Relaxed structures from a DFT study of these cases:
- a Ge dangling bond (backed by two Ge and one O) with P in place of the Ge near the interface of Al2O3 on Ge(001)
- a Ge dangling bond (backed by two Ge and one O) near the interface of Al2O3 on Ge(001)

They can include metastable forms and reference structures, such as a clean host or a free molecule. Learned potentials proposed many of the starting structures, and made any amorphous part.

A periodic cell (Al52Ge95H3O90P, charge -2), relaxed in r2SCAN:
241
Lattice="11.3521 0 0 0 11.3521 0 0.9681 0.4424 29.8057" pbc="T T T"
O 8.54 8.797 0.062
P 5.065 10.564 0.242
Ge 4.434 4.276 0.44
Ge 2.198 1.975 0.494
Ge 7.476 1.436 0.746
Ge 10.617 4.893 0.751
Ge 1.093 6.566 0.804
Ge 7.444 7.523 0.844
Ge 9.912 9.73 0.879
Ge 3.461 0.217 1.799
Ge 0.35 3.004 1.862
Ge 5.945 2.954 1.922
Ge 3.102 5.76 1.94
Ge 5.777 8.917 1.933
Ge 8.84 5.882 2.083
Ge 0.259 8.485 2.091
Ge 8.808 0.077 2.209
Ge 1.798 10.14 3.213
Ge 4.487 7.296 3.309
Ge 10.322 1.591 3.383
Ge 1.768 4.309 3.434
Ge 7.349 4.424 3.351
Ge 4.622 1.563 3.473
Ge 7.329 10.024 3.534
Ge 10.188 7.239 3.62
Ge 0.374 0.136 4.756
Ge 8.793 2.974 4.758
Ge 5.934 5.863 4.754
Ge 3.07 8.668 4.751
Ge 5.986 0.148 4.914
Ge 3.159 2.939 4.877
Ge 0.321 5.749 4.858
Ge 8.769 8.659 4.966
Ge 4.561 4.428 6.231
Ge 10.208 4.362 6.238
Ge 1.706 7.243 6.239
Ge 4.512 10.05 6.23
Ge 10.262 10.12 6.244
Ge 1.732 1.526 6.282
Ge 7.426 1.583 6.275
Ge 7.341 7.204 6.296
Ge 3.116 5.809 7.644
Ge 0.264 8.634 7.647
Ge 8.831 0.152 7.677
Ge 0.269 2.953 7.667
Ge 5.96 2.988 7.652
Ge 8.799 5.782 7.672
Ge 5.925 8.654 7.677
Ge 3.137 11.453 7.691
Ge 4.558 1.553 9.097
Ge 10.227 1.553 9.12
Ge 1.698 4.394 9.083
Ge 7.388 4.371 9.091
Ge 4.516 7.225 9.08
Ge 10.204 7.223 9.104
Ge 1.682 10.047 9.072
Ge 7.382 10.076 9.085
Ge 3.059 2.911 10.49
Ge 8.788 2.955 10.529
Ge 5.964 5.814 10.456
Ge 11.629 5.798 10.527
Ge 3.079 8.629 10.484
Ge 8.76 8.628 10.511
Ge 5.988 11.502 10.528
Ge 11.655 11.478 10.5
Ge 4.53 4.374 11.803
Ge 10.232 4.34 11.948
Ge 7.329 7.208 11.944
Ge 4.49 10.07 11.863
Ge 10.199 10.097 11.88
Ge 1.667 1.516 12.008
Ge 7.413 1.55 12.01
Ge 1.676 7.258 11.965
Ge 3.145 5.755 13.25
Ge 5.909 3.034 13.301
Ge 8.784 5.756 13.305
Ge 5.831 8.639 13.283
Ge 11.598 8.75 13.352
Ge 3.104 11.408 13.374
Ge 8.912 11.49 13.42
Ge 11.509 2.838 13.452
Ge 1.759 4.294 14.634
Ge 7.301 10.066 14.599
Ge 4.619 1.474 14.703
Ge 10.155 7.278 14.665
Ge 7.446 4.29 14.784
Ge 4.449 7.188 14.752
Ge 1.636 10.134 14.924
Ge 10.1 1.605 15.163
Ge 11.699 5.84 15.828
Ge 6.39 0.463 15.983
Ge 6.234 6.027 15.973
Ge 8.527 8.554 16.008
Ge 3.074 2.77 16.086
Ge 2.739 8.317 16.153
Ge 7.928 2.412 16.365
Ge 0.544 0.402 16.568
O 7.433 7.218 16.679
O 1.415 7.025 16.838
H 10.979 5.143 16.997
O 1.751 1.88 17.099
H 5.81 11.43 17.331
O 6.36 3.119 17.389
O 9.088 9.463 17.37
O 3.547 9.068 17.486
O 3.556 3.53 17.639
O 5.747 5.83 17.713
O 8.694 2.298 18.072
O 11.704 10.971 18.102
O 6.467 9.141 18.198
Al 5.232 4.203 18.38
Al 6.592 7.326 18.517
Al 1.837 3.117 18.562
Al 0.96 6.736 18.584
Al 4.77 9.155 18.678
O 1.659 5.066 18.825
Al 7.039 2.408 18.978
O 11.408 3.031 18.988
Al 8.332 9.352 18.972
O 1.255 8.289 19.228
O 5.756 1.291 19.254
O 10.728 6.183 19.338
O 8.123 7.556 19.389
Al 11.69 9.753 19.389
Al 9.857 2.203 19.529
O 5.056 7.662 19.575
O 6.615 3.957 19.734
O 4.358 4.756 19.822
O 10.048 9.146 19.833
O 4.452 10.38 19.918
Al 11.204 4.558 20.028
O 7.703 10.646 20.034
O 2.487 2.992 20.225
Al 6.019 11.281 20.207
Al 2.7 4.907 20.329
Al 9.769 7.419 20.319
O 8.094 1.877 20.355
O 10.257 0.686 20.559
O 9.765 3.725 20.68
O 1.357 10.686 20.7
Al 5.62 4.424 21.125
O 2.956 6.555 21.083
Al 3.096 10.468 21.082
O 1.054 4.952 21.294
Al 4.519 7.484 21.259
Al 8.534 11.66 21.344
Al 11.621 0.439 21.649
Al 8.399 3.115 21.601
O 5.648 6.119 21.703
O 11.167 7.376 21.717
O 8.775 6.966 21.816
Al 2.73 2.384 21.872
Al 1.393 6.607 21.917
O 3.457 0.647 22.012
O 3.513 8.983 22
O 6.277 11.513 21.986
O 4.572 3.296 22.06
O 6.255 8.511 22.109
O 0.975 1.889 22.328
O 7.269 4.219 22.34
Al 7.072 6.974 22.278
O 8.815 1.668 22.573
O 8.508 10.331 22.67
Al 4.92 0.6 23.052
Al 10.039 7.106 23.051
Al 6.768 9.864 23.113
O 11.285 10.891 23.158
O 2.585 3.25 23.499
O 1.729 6.708 23.578
Al 4.309 3.462 23.811
Al 3.856 9.071 23.756
O 5.117 10.377 23.858
O 7.405 6.448 23.952
Al 9.772 10.249 23.958
Al 0.908 2.694 24.056
Al 7.126 4.59 24.098
O 10.392 5.793 24.225
O 10.012 8.46 24.173
O 4.854 1.831 24.3
Al 8.879 1.84 24.282
O 10.309 2.896 24.419
O 4.454 7.601 24.367
O 5.318 4.777 24.522
O 7.391 2.77 24.569
O 2.6 10.033 24.633
Al 1.059 10.929 24.569
Al 12.141 5.938 24.721
O 7.153 9.127 24.841
O 9.054 11.568 24.98
O 1.326 1.247 25.071
O 0.868 4.251 25.179
Al 9.958 4.404 25.385
Al 4.923 6.355 25.43
Al 7.669 7.477 25.373
O 11.238 10.071 25.591
O 8.179 4.72 25.667
Al 10.737 8.275 25.944
Al 5.207 1.471 26.044
O 12.034 7.002 26.128
O 6.61 11.732 26.162
Al 7.333 3.248 26.329
Al 6.446 9.979 26.293
O 3.746 0.598 26.438
O 9.068 7.659 26.416
Al 3.268 10.168 26.364
O 6.364 6.89 26.459
O 2.768 3.125 26.642
O 3.775 5.905 26.693
Al 8.433 11.671 26.71
Al 2.155 1.462 26.798
O 5.693 2.972 26.809
O 8.539 2.138 26.89
O 2.782 8.529 26.945
Al 0.917 3.853 26.962
O 10.454 4.055 27.046
O 4.901 9.617 26.958
O 1.726 10.987 27.232
Al 2.156 6.869 27.267
O 7.951 9.977 27.324
O 11.95 2.184 27.508
Al 11.306 10.577 27.457
Al 3.456 4.389 27.595
O 10.014 11.742 27.571
O 10.75 8.911 27.664
Al 10.152 2.273 27.771
O 1.774 5.123 27.842
Al 9.018 8.688 27.971
Al 6.443 6.83 28.272
Al 3.926 8.643 28.42
O 2.661 1.4 28.939
O 6.355 5.194 28.864
O 8.022 7.497 28.9
O 2.554 7.369 28.961
O 5.257 7.758 29.042
Al 2.184 11.076 29.01
H 11.006 5.093 29.175
O 4.018 3.846 29.273
O 11.814 10.816 29.309
O 9.546 2.57 29.412
O 3.357 9.955 29.435
O 7.271 0.654 29.765

A periodic cell (Al52Ge95H3O90P, charge -1, net moment 1 μB), relaxed in r2SCAN:
241
Lattice="11.3521 0 0 0 11.3521 0 0.9681 0.4424 29.8057" pbc="T T T"
O 8.526 8.782 0.067
P 5.036 10.557 0.24
Ge 2.155 1.948 0.509
Ge 4.413 4.261 0.458
Ge 7.464 1.428 0.743
Ge 10.605 4.888 0.741
Ge 1.084 6.558 0.803
Ge 7.429 7.508 0.835
Ge 9.897 9.717 0.872
Ge 3.455 0.221 1.822
Ge 5.944 2.949 1.926
Ge 0.339 3.018 1.887
Ge 3.09 5.758 1.947
Ge 5.768 8.906 1.931
Ge 8.834 5.881 2.084
Ge 0.249 8.478 2.083
Ge 8.797 0.066 2.202
Ge 1.782 10.133 3.206
Ge 4.48 7.29 3.31
Ge 10.307 1.579 3.379
Ge 1.766 4.313 3.448
Ge 7.346 4.42 3.353
Ge 4.623 1.566 3.483
Ge 7.322 10.015 3.53
Ge 10.184 7.235 3.619
Ge 0.37 0.137 4.758
Ge 8.797 2.978 4.765
Ge 5.934 5.863 4.758
Ge 3.075 8.677 4.754
Ge 5.987 0.143 4.913
Ge 3.158 2.94 4.885
Ge 0.318 5.751 4.862
Ge 8.764 8.655 4.963
Ge 4.56 4.429 6.235
Ge 10.213 4.364 6.244
Ge 1.702 7.247 6.237
Ge 4.515 10.053 6.233
Ge 10.256 10.116 6.24
Ge 1.731 1.524 6.281
Ge 7.424 1.578 6.273
Ge 7.34 7.203 6.296
Ge 3.123 5.821 7.649
Ge 8.837 0.156 7.68
Ge 0.274 2.954 7.667
Ge 5.968 2.994 7.656
Ge 8.802 5.785 7.67
Ge 0.267 8.643 7.653
Ge 5.929 8.655 7.675
Ge 3.138 11.456 7.689
Ge 4.56 1.553 9.093
Ge 10.233 1.559 9.12
Ge 1.701 4.396 9.08
Ge 7.398 4.375 9.092
Ge 4.523 7.233 9.084
Ge 10.205 7.223 9.102
Ge 1.69 10.051 9.073
Ge 7.383 10.076 9.082
Ge 5.997 0.157 10.528
Ge 3.074 2.924 10.494
Ge 8.796 2.96 10.528
Ge 5.975 5.82 10.455
Ge 11.638 5.806 10.526
Ge 3.087 8.635 10.485
Ge 8.77 8.638 10.515
Ge 11.664 11.485 10.495
Ge 4.545 4.384 11.805
Ge 10.241 4.344 11.944
Ge 7.337 7.211 11.945
Ge 4.499 10.075 11.861
Ge 10.213 10.105 11.877
Ge 1.677 1.518 12.001
Ge 7.424 1.556 12.007
Ge 1.686 7.264 11.963
Ge 3.159 5.766 13.245
Ge 5.92 3.038 13.298
Ge 8.804 5.768 13.309
Ge 5.848 8.655 13.287
Ge 11.609 8.757 13.346
Ge 11.53 2.851 13.45
Ge 3.122 11.419 13.378
Ge 8.93 11.501 13.412
Ge 1.781 4.303 14.63
Ge 7.327 10.078 14.596
Ge 4.635 1.483 14.709
Ge 4.459 7.198 14.747
Ge 10.173 7.291 14.67
Ge 7.446 4.307 14.774
Ge 1.637 10.144 14.916
Ge 10.112 1.615 15.152
Ge 11.732 5.86 15.824
Ge 6.422 0.48 15.975
Ge 6.245 6.043 15.975
Ge 8.542 8.565 16.013
Ge 3.092 2.781 16.088
Ge 2.757 8.339 16.149
Ge 7.931 2.445 16.364
Ge 0.556 0.42 16.563
O 7.449 7.228 16.672
O 1.455 7.042 16.828
H 11.01 5.166 16.993
O 1.761 1.894 17.088
H 5.881 11.475 17.346
O 6.369 3.128 17.378
O 9.095 9.48 17.37
O 3.565 9.097 17.471
O 3.57 3.538 17.637
O 5.761 5.838 17.71
O 8.7 2.31 18.06
O 11.708 10.984 18.089
O 6.472 9.146 18.192
Al 5.241 4.212 18.383
Al 6.596 7.335 18.525
Al 1.841 3.128 18.562
Al 0.978 6.746 18.583
Al 4.777 9.164 18.678
O 1.673 5.075 18.813
Al 7.044 2.407 18.974
O 11.41 3.042 18.979
Al 8.341 9.359 18.976
O 5.765 1.283 19.234
O 1.265 8.306 19.206
O 10.741 6.194 19.33
O 8.131 7.564 19.385
Al 11.695 9.765 19.382
Al 9.863 2.208 19.527
O 5.058 7.668 19.57
O 6.612 3.953 19.728
O 4.362 4.764 19.82
O 10.056 9.153 19.83
O 4.454 10.385 19.919
Al 11.202 4.566 20.025
O 7.704 10.648 20.036
O 2.49 2.997 20.221
Al 6.02 11.285 20.21
O 8.101 1.879 20.346
Al 2.705 4.913 20.327
Al 9.778 7.424 20.319
O 10.261 0.688 20.552
O 9.766 3.73 20.674
O 1.358 10.691 20.694
Al 5.622 4.423 21.126
O 2.956 6.561 21.08
Al 3.096 10.47 21.082
O 1.057 4.954 21.285
Al 4.522 7.488 21.258
Al 8.54 11.659 21.342
Al 11.62 0.438 21.648
Al 8.402 3.116 21.597
O 5.651 6.12 21.698
O 11.169 7.374 21.716
O 8.776 6.966 21.813
Al 2.726 2.386 21.87
Al 1.396 6.605 21.92
O 3.452 0.648 22.012
O 3.512 8.983 21.999
O 6.271 11.517 21.987
O 4.567 3.297 22.058
O 6.25 8.51 22.109
O 0.97 1.89 22.325
O 7.265 4.213 22.336
Al 7.073 6.973 22.277
O 8.816 1.668 22.568
O 8.504 10.33 22.668
Al 4.913 0.598 23.055
Al 10.039 7.1 23.05
Al 6.764 9.864 23.112
O 11.28 10.886 23.154
O 2.58 3.248 23.499
O 1.728 6.699 23.582
Al 4.303 3.46 23.809
Al 3.854 9.065 23.756
O 5.112 10.375 23.86
O 7.402 6.441 23.951
Al 9.767 10.243 23.957
Al 0.902 2.691 24.054
Al 7.121 4.585 24.096
O 10.389 5.786 24.228
O 10.008 8.454 24.173
O 4.843 1.829 24.305
Al 8.874 1.835 24.277
O 10.302 2.892 24.423
O 4.446 7.598 24.378
O 5.313 4.772 24.523
O 7.384 2.762 24.567
O 2.594 10.022 24.634
Al 1.053 10.918 24.563
Al 12.138 5.927 24.724
O 7.145 9.122 24.842
O 9.045 11.564 24.979
O 1.319 1.237 25.065
O 0.867 4.241 25.187
Al 9.95 4.398 25.39
Al 4.913 6.344 25.434
Al 7.658 7.47 25.372
O 11.23 10.064 25.588
O 8.17 4.712 25.669
Al 10.731 8.262 25.942
Al 5.193 1.466 26.047
O 12.031 6.99 26.135
O 6.598 11.726 26.166
Al 7.32 3.239 26.326
Al 6.434 9.973 26.291
O 3.734 0.587 26.443
O 9.059 7.647 26.413
Al 3.26 10.155 26.362
O 6.354 6.883 26.464
O 2.762 3.108 26.656
O 3.775 5.887 26.708
Al 8.42 11.665 26.706
Al 2.139 1.447 26.782
O 5.679 2.969 26.815
O 8.524 2.132 26.897
Al 0.912 3.842 26.967
O 2.777 8.518 26.956
O 4.893 9.612 26.969
O 10.448 4.047 27.052
O 1.714 10.974 27.23
Al 2.155 6.854 27.271
O 7.937 9.968 27.327
Al 11.29 10.568 27.447
O 11.94 2.17 27.506
Al 3.457 4.367 27.608
O 10 11.733 27.572
O 10.736 8.902 27.662
Al 10.142 2.264 27.768
O 1.773 5.106 27.858
Al 9.004 8.673 27.959
Al 6.424 6.822 28.273
Al 3.924 8.64 28.425
O 6.306 5.186 28.87
O 8.013 7.477 28.899
O 2.636 1.377 28.961
O 2.556 7.354 28.968
Al 2.166 11.052 29.003
O 5.258 7.765 29.06
H 10.992 5.067 29.17
O 3.991 3.804 29.319
O 11.798 10.8 29.307
O 9.538 2.56 29.415
O 3.344 9.943 29.452
O 7.238 0.65 29.784

A periodic cell (Al52Ge95H3O90P), relaxed in r2SCAN:
241
Lattice="11.3521 0 0 0 11.3521 0 0.9681 0.4424 29.8057" pbc="T T T"
O 6.235 0.201 0.006
O 8.509 8.765 0.077
P 5.003 10.548 0.245
Ge 2.112 1.92 0.528
Ge 4.389 4.245 0.477
Ge 7.45 1.417 0.746
Ge 10.591 4.879 0.735
Ge 1.072 6.546 0.807
Ge 7.411 7.491 0.832
Ge 9.88 9.702 0.871
Ge 3.441 0.22 1.85
Ge 5.936 2.941 1.934
Ge 0.323 3.026 1.914
Ge 5.753 8.891 1.932
Ge 3.074 5.752 1.957
Ge 8.826 5.876 2.088
Ge 0.236 8.468 2.081
Ge 8.782 0.052 2.2
Ge 1.764 10.12 3.208
Ge 4.469 7.28 3.317
Ge 10.288 1.565 3.382
Ge 7.338 4.413 3.36
Ge 4.618 1.565 3.496
Ge 1.76 4.312 3.465
Ge 7.31 10.003 3.529
Ge 10.176 7.228 3.622
Ge 0.363 0.135 4.766
Ge 8.799 2.98 4.778
Ge 5.93 5.861 4.765
Ge 3.077 8.682 4.763
Ge 5.985 0.137 4.917
Ge 3.154 2.938 4.896
Ge 0.311 5.749 4.87
Ge 8.757 8.649 4.964
Ge 4.556 4.427 6.242
Ge 1.694 7.246 6.239
Ge 4.515 10.054 6.241
Ge 10.246 10.108 6.241
Ge 1.726 1.52 6.284
Ge 7.418 1.571 6.276
Ge 10.213 4.362 6.254
Ge 7.337 7.2 6.3
Ge 8.841 0.16 7.688
Ge 0.276 2.953 7.671
Ge 5.974 2.998 7.664
Ge 3.127 5.832 7.658
Ge 8.802 5.785 7.673
Ge 0.269 8.649 7.663
Ge 5.93 8.654 7.678
Ge 3.137 11.456 7.692
Ge 4.559 1.551 9.093
Ge 10.237 1.563 9.125
Ge 1.702 4.396 9.081
Ge 7.405 4.378 9.098
Ge 4.529 7.24 9.092
Ge 10.204 7.223 9.105
Ge 1.697 10.054 9.078
Ge 7.383 10.075 9.083
Ge 6.005 0.164 10.532
Ge 3.089 2.937 10.502
Ge 8.802 2.964 10.533
Ge 5.984 5.826 10.459
Ge 11.646 5.813 10.53
Ge 3.094 8.641 10.492
Ge 8.78 8.647 10.523
Ge 11.671 11.49 10.496
Ge 4.558 4.393 11.812
Ge 10.249 4.347 11.944
Ge 7.345 7.214 11.948
Ge 4.507 10.079 11.863
Ge 10.225 10.112 11.879
Ge 1.685 1.521 11.998
Ge 7.433 1.561 12.01
Ge 1.695 7.27 11.965
Ge 3.172 5.777 13.246
Ge 5.93 3.041 13.301
Ge 8.823 5.78 13.317
Ge 5.865 8.67 13.296
Ge 11.62 8.765 13.345
Ge 3.139 11.432 13.386
Ge 8.947 11.512 13.41
Ge 11.551 2.864 13.451
Ge 1.801 4.312 14.632
Ge 7.351 10.089 14.599
Ge 4.65 1.491 14.721
Ge 4.469 7.208 14.746
Ge 10.19 7.305 14.679
Ge 7.446 4.324 14.768
Ge 1.638 10.154 14.911
Ge 10.122 1.627 15.144
Ge 11.762 5.878 15.825
Ge 6.45 0.493 15.978
Ge 6.256 6.059 15.98
Ge 8.556 8.575 16.023
Ge 3.107 2.791 16.096
Ge 2.771 8.359 16.148
Ge 7.93 2.476 16.368
Ge 0.565 0.438 16.561
O 7.464 7.237 16.669
O 1.49 7.057 16.822
H 11.038 5.187 16.994
O 1.768 1.907 17.082
O 6.373 3.137 17.371
O 9.101 9.498 17.375
H 5.948 11.524 17.374
O 3.579 9.124 17.461
O 3.58 3.546 17.64
O 5.771 5.848 17.711
O 8.702 2.323 18.051
O 11.708 10.996 18.08
O 6.473 9.151 18.188
Al 5.245 4.222 18.389
Al 6.597 7.345 18.538
Al 1.84 3.14 18.566
Al 0.991 6.755 18.586
Al 4.78 9.174 18.682
O 1.683 5.083 18.806
Al 7.045 2.408 18.973
O 11.409 3.052 18.975
Al 8.347 9.366 18.983
O 5.771 1.274 19.216
O 1.271 8.323 19.189
O 10.749 6.204 19.328
O 8.136 7.571 19.386
Al 11.696 9.776 19.38
Al 9.865 2.213 19.529
O 5.056 7.675 19.57
O 6.605 3.95 19.726
O 4.362 4.771 19.822
O 10.061 9.159 19.832
O 4.452 10.39 19.923
Al 11.197 4.573 20.027
O 7.701 10.65 20.04
O 2.489 3.001 20.221
Al 6.017 11.289 20.215
O 8.104 1.881 20.34
Al 2.705 4.918 20.33
Al 9.782 7.43 20.325
O 10.26 0.689 20.549
O 9.763 3.734 20.674
O 1.355 10.695 20.692
Al 5.619 4.422 21.131
O 2.952 6.567 21.081
Al 3.093 10.471 21.086
O 1.057 4.956 21.281
Al 4.521 7.491 21.26
Al 8.54 11.658 21.343
Al 11.616 0.437 21.65
Al 8.4 3.116 21.598
O 5.649 6.12 21.697
O 11.167 7.372 21.721
O 8.773 6.966 21.814
Al 2.718 2.387 21.872
Al 1.395 6.603 21.928
O 3.445 0.649 22.016
O 3.509 8.984 22.002
O 6.262 11.52 21.99
O 4.559 3.298 22.061
O 6.242 8.508 22.112
O 0.962 1.891 22.326
O 7.257 4.207 22.336
Al 7.07 6.972 22.281
O 8.814 1.666 22.566
O 8.497 10.328 22.67
Al 4.904 0.597 23.061
Al 10.035 7.093 23.055
Al 6.757 9.862 23.116
O 11.272 10.88 23.153
O 2.57 3.247 23.503
O 1.724 6.688 23.59
Al 4.294 3.457 23.812
Al 3.849 9.06 23.759
O 5.106 10.372 23.866
O 7.395 6.434 23.953
Al 9.759 10.237 23.959
Al 0.893 2.686 24.056
Al 7.112 4.579 24.098
O 10.383 5.779 24.234
O 10.001 8.447 24.177
O 4.829 1.826 24.312
Al 8.865 1.829 24.277
O 10.293 2.886 24.43
O 4.436 7.595 24.392
O 5.304 4.767 24.528
O 7.372 2.754 24.569
O 2.585 10.011 24.64
Al 1.045 10.907 24.562
Al 12.132 5.917 24.731
O 7.134 9.115 24.847
O 9.034 11.558 24.982
O 1.31 1.227 25.064
O 0.861 4.232 25.198
Al 9.94 4.392 25.398
Al 4.9 6.334 25.441
Al 7.644 7.461 25.375
O 11.221 10.056 25.59
O 8.158 4.704 25.674
Al 10.722 8.25 25.943
Al 5.177 1.459 26.053
O 12.024 6.978 26.145
O 6.582 11.719 26.173
Al 7.305 3.23 26.326
Al 6.419 9.965 26.293
O 9.047 7.634 26.414
Al 3.249 10.142 26.365
O 3.72 0.575 26.452
O 6.341 6.875 26.472
O 2.752 3.091 26.673
O 3.768 5.871 26.723
Al 8.405 11.657 26.706
Al 2.121 1.432 26.772
O 5.663 2.963 26.825
O 8.507 2.123 26.907
Al 0.904 3.83 26.977
O 2.767 8.508 26.971
O 4.881 9.605 26.984
O 10.438 4.037 27.062
O 1.699 10.961 27.234
Al 2.149 6.839 27.279
O 7.92 9.959 27.334
Al 11.272 10.558 27.442
O 11.928 2.156 27.509
Al 3.452 4.346 27.623
O 9.983 11.724 27.577
O 10.719 8.893 27.665
Al 10.128 2.254 27.767
O 1.768 5.089 27.878
Al 8.987 8.658 27.953
Al 6.402 6.812 28.279
Al 3.918 8.636 28.435
O 6.257 5.176 28.88
O 8.001 7.457 28.902
O 2.609 1.355 28.986
O 2.554 7.337 28.978
Al 2.147 11.029 29.002
O 5.255 7.77 29.081
H 10.971 5.036 29.171
O 11.779 10.784 29.31
O 9.524 2.548 29.421
O 3.962 3.766 29.365
O 3.328 9.93 29.473
